Relaxed structures from a DFT study of a free-standing (101) film of 8 cation layers cut from polar orthorhombic (Pca21) ZrO2; polar axis c, with 1 × (O replaced by N on the positive face and O replaced by F on the negative face) per 37 Å² cell

They can include metastable forms, forms that only their symmetry keeps from distorting, and reference structures, such as a clean host or a free molecule. Many lattices were held, and may come from another functional. Learned potentials proposed many of the starting structures, and made any amorphous part.

A film (1 F, 1 N, 30 O and 16 Zr atoms), relaxed in r2SCAN+rVV10:
48
Lattice="5.0622 0 0 0 7.3253 0 0 0 28.9" pbc="T T F"
O 4.592 2.93 7.02
O 2.391 5.694 7.101
O 2.103 2.092 7.173
Zr 1.4 0.171 7.472
Zr 1.055 4.044 7.529
O 5.047 5.914 7.621
Zr 3.634 2.183 8.657
N 2.653 0.192 9.02
O 0.224 0.995 8.983
O 2.45 3.937 9.04
Zr 3.621 5.688 9.01
O 5.006 3.883 9.426
Zr 1.336 0.318 10.706
O 2.761 2.12 10.77
O 4.738 6.424 10.762
O 2.331 5.613 10.917
Zr 1.386 3.717 10.959
O 0.338 2.01 11.619
Zr 3.719 5.756 12.506
O 2.348 0.219 12.589
O 0.322 4.58 12.618
Zr 3.703 1.849 12.732
O 2.727 3.736 12.753
O 4.744 0.081 13.435
Zr 1.344 3.843 14.367
O 2.718 5.681 14.419
O 4.73 2.681 14.464
O 2.338 1.827 14.557
Zr 1.342 7.293 14.589
O 0.335 5.507 15.28
Zr 3.699 1.97 16.183
O 2.366 3.779 16.196
O 0.357 0.789 16.338
Zr 3.713 5.38 16.367
O 2.777 7.296 16.434
O 4.706 3.585 17.08
Zr 1.413 0.11 18.06
O 2.626 1.987 18.083
O 2.273 5.393 18.15
O 4.809 6.105 18.199
Zr 1.204 3.523 18.366
O 0.307 1.568 19.018
Zr 3.56 5.46 19.693
O 2.796 0.048 19.873
O 4.932 3.954 19.89
Zr 3.708 2.072 20.04
O 2.47 3.724 20.107
F 4.072 1.655 21.88

A film (1 F, 1 N, 30 O and 16 Zr atoms), relaxed in r2SCAN+rVV10:
48
Lattice="5.0622 0 0 0 7.3253 0 0 0 29.5" pbc="T T F"
O 2.102 5.857 6.978
O 2.158 2.167 7.687
O 4.564 3.387 7.823
Zr 1.293 4.181 7.787
Zr 1.473 0.208 8.004
O 0.24 5.933 8.626
Zr 3.66 2.289 9.313
N 2.737 0.149 9.509
O 2.308 4.108 9.539
O 0.295 1.184 9.566
Zr 3.782 5.669 9.874
O 4.713 3.883 10.522
Zr 1.399 0.371 11.263
O 2.731 2.13 11.305
O 4.737 6.572 11.491
Zr 1.347 3.751 11.587
O 2.346 5.643 11.575
O 0.391 1.986 12.319
O 2.351 0.244 13.196
Zr 3.713 5.763 13.203
O 0.351 4.636 13.285
Zr 3.725 1.856 13.359
O 2.734 3.725 13.377
O 4.7 0.098 14.16
Zr 1.351 3.839 15.006
O 4.722 2.701 15.098
O 2.709 5.681 15.06
O 2.336 1.831 15.196
Zr 1.338 7.307 15.23
O 0.341 5.508 15.935
Zr 3.702 1.97 16.819
O 2.374 3.781 16.836
O 0.368 0.802 16.985
Zr 3.723 5.38 17.018
O 2.783 7.296 17.073
O 4.711 3.581 17.726
Zr 1.422 0.111 18.702
O 2.635 1.986 18.724
O 2.277 5.393 18.797
O 4.812 6.108 18.841
Zr 1.212 3.52 19.009
O 0.319 1.568 19.667
Zr 3.565 5.459 20.338
O 2.805 0.049 20.516
O 4.94 3.957 20.532
Zr 3.717 2.071 20.683
O 2.478 3.722 20.752
F 4.083 1.655 22.522

A film (1 F, 1 N, 30 O and 16 Zr atoms), relaxed in r2SCAN+rVV10:
48
Lattice="5.0622 0 0 0 7.3253 0 0 0 28.5" pbc="T T F"
O 4.584 2.933 7.015
O 2.383 5.698 7.093
O 2.095 2.094 7.169
Zr 1.393 0.172 7.466
Zr 1.048 4.046 7.522
O 5.04 5.914 7.615
Zr 3.626 2.186 8.651
N 2.644 0.194 9.015
O 0.213 0.993 8.974
O 2.443 3.942 9.033
Zr 3.615 5.691 9.005
O 4.999 3.883 9.42
Zr 1.326 0.318 10.699
O 2.752 2.127 10.762
O 4.732 6.42 10.754
O 2.325 5.613 10.914
Zr 1.377 3.722 10.953
O 0.328 2.012 11.603
Zr 3.711 5.758 12.505
O 2.344 0.223 12.576
O 0.319 4.584 12.62
Zr 3.696 1.847 12.714
O 2.725 3.738 12.755
O 4.744 0.078 13.42
O 4.746 2.657 14.439
Zr 1.346 3.854 14.368
O 2.715 5.704 14.418
O 2.336 1.824 14.555
Zr 1.331 7.29 14.586
O 0.329 5.503 15.288
Zr 3.723 1.969 16.137
O 2.403 3.808 16.165
O 0.334 0.74 16.329
Zr 3.712 5.389 16.404
O 2.78 7.303 16.466
O 4.746 3.552 17.035
O 2.602 2.075 18.04
Zr 1.392 0.059 18.071
O 2.329 5.394 18.204
O 4.87 5.993 18.275
Zr 1.172 3.662 18.38
O 0.265 1.517 18.988
O 2.71 0.141 19.804
Zr 3.591 2.013 19.794
O 4.884 3.82 19.876
Zr 3.642 5.438 19.893
O 2.449 3.676 20.173
F 4.45 6.229 21.485
